Relaxed structures from a DFT study of the aqueous cleavage of the Si-As bond of Si(OH)3-AsH2 (a cluster model of arsenic-doped silicon) by OH⁻; 3 further explicit waters

They can include metastable forms and fragments. Learned potentials proposed many of the starting structures.

The reactants' complex (1 As, 12 H, 7 O and 1 Si atoms, charge -1, singlet), relaxed in B3LYP-D4 in a continuum of water:
21
pbc="F F F"
O 2.294 -0.457 -0.505
Si 0.834 -0.352 0.275
O 1.003 -1.508 1.453
O -0.441 -0.555 -0.663
As 0.7 1.845 1.216
O -2.699 -0.919 0.6
O 2.251 1.131 -2.761
O -0.452 0.804 -2.891
O -1.378 -1.789 2.823
H 2.369 0.113 -1.31
H 0.196 -1.646 2.007
H -1.847 -0.744 0.079
H 1.698 1.598 2.344
H -0.505 1.506 2.091
H -3.113 -0.05 0.709
H 1.269 1.08 -2.899
H 2.427 2.059 -2.544
H -0.715 0.2 -3.601
H -0.492 0.254 -2.039
H -1.443 -1.122 3.523
H -1.955 -1.449 2.09

The products' complex (1 As, 12 H, 7 O and 1 Si atoms, charge -1, singlet), relaxed in B3LYP-D4 in a continuum of water:
21
pbc="F F F"
O -2.232 -0.778 -0.751
Si -1.797 -0.126 0.702
O -1.734 1.537 0.569
O -3.176 -0.392 1.592
As 1.37 2.055 -0.973
O 1.2 0.86 2.624
O -0.459 -0.725 1.312
O -0.142 -1.49 -2.39
O 1.444 -1.649 -0.2
H -1.502 -1.04 -1.363
H 0.551 0.273 2.129
H 1.953 3.257 -1.706
H 1.758 1.07 -2.066
H 2.637 1.809 -0.163
H 1.63 1.377 1.926
H 0.706 -1.314 0.413
H -0.897 1.871 0.193
H -3.177 -0.045 2.495
H -0.283 -2.368 -2.773
H 1.631 -2.553 0.092
H 0.518 -1.627 -1.66

An intermediate (1 As, 12 H, 7 O and 1 Si atoms, charge -1, singlet), relaxed in B3LYP-D4 in a continuum of water:
21
pbc="F F F"
O -0.186 -0.753 -1.338
Si -0.787 -0.913 0.298
O -1.886 0.359 0.036
O -1.305 -2.509 0.093
As -1.686 -1.179 2.715
O 0.781 -0.587 0.859
O -0.589 2.798 -0.547
O 1.992 1.747 -0.053
O 1.986 0.356 -2.477
H -0.889 -0.67 -1.997
H -2.493 0.528 0.772
H -1.084 -2.865 -0.783
H -0.596 -2.135 3.2
H -0.995 0.035 3.343
H 0.844 -0.651 1.824
H 0.343 2.531 -0.383
H -1.092 1.972 -0.378
H 2.17 1.405 -0.957
H 1.596 0.956 0.382
H 2.67 -0.325 -2.549
H 1.207 -0.101 -2.059

An intermediate (1 As, 12 H, 7 O and 1 Si atoms, charge -1, singlet), relaxed in B3LYP-D4 in a continuum of water:
21
pbc="F F F"
O -1.278 1.022 -1.036
Si -0.857 1.893 0.277
O -1.181 3.447 -0.161
O -1.769 1.583 1.599
As -0.971 -1.55 2.262
O 2.348 0.846 -1.315
O 0.711 1.652 0.676
O 0.41 -3.103 -0.352
O 0.361 -0.933 -1.952
H -0.702 0.278 -1.349
H -1.117 4.13 0.523
H 1.715 0.173 -1.664
H -1.862 -2.444 3.13
H 0.124 -1.484 3.331
H 0.015 -2.746 0.497
H 1.355 1.434 -0.048
H 1.312 -3.367 -0.109
H 0.186 -1.227 -2.859
H 0.397 -1.759 -1.396
H -1.644 0.661 1.974
H 2.447 1.495 -2.028
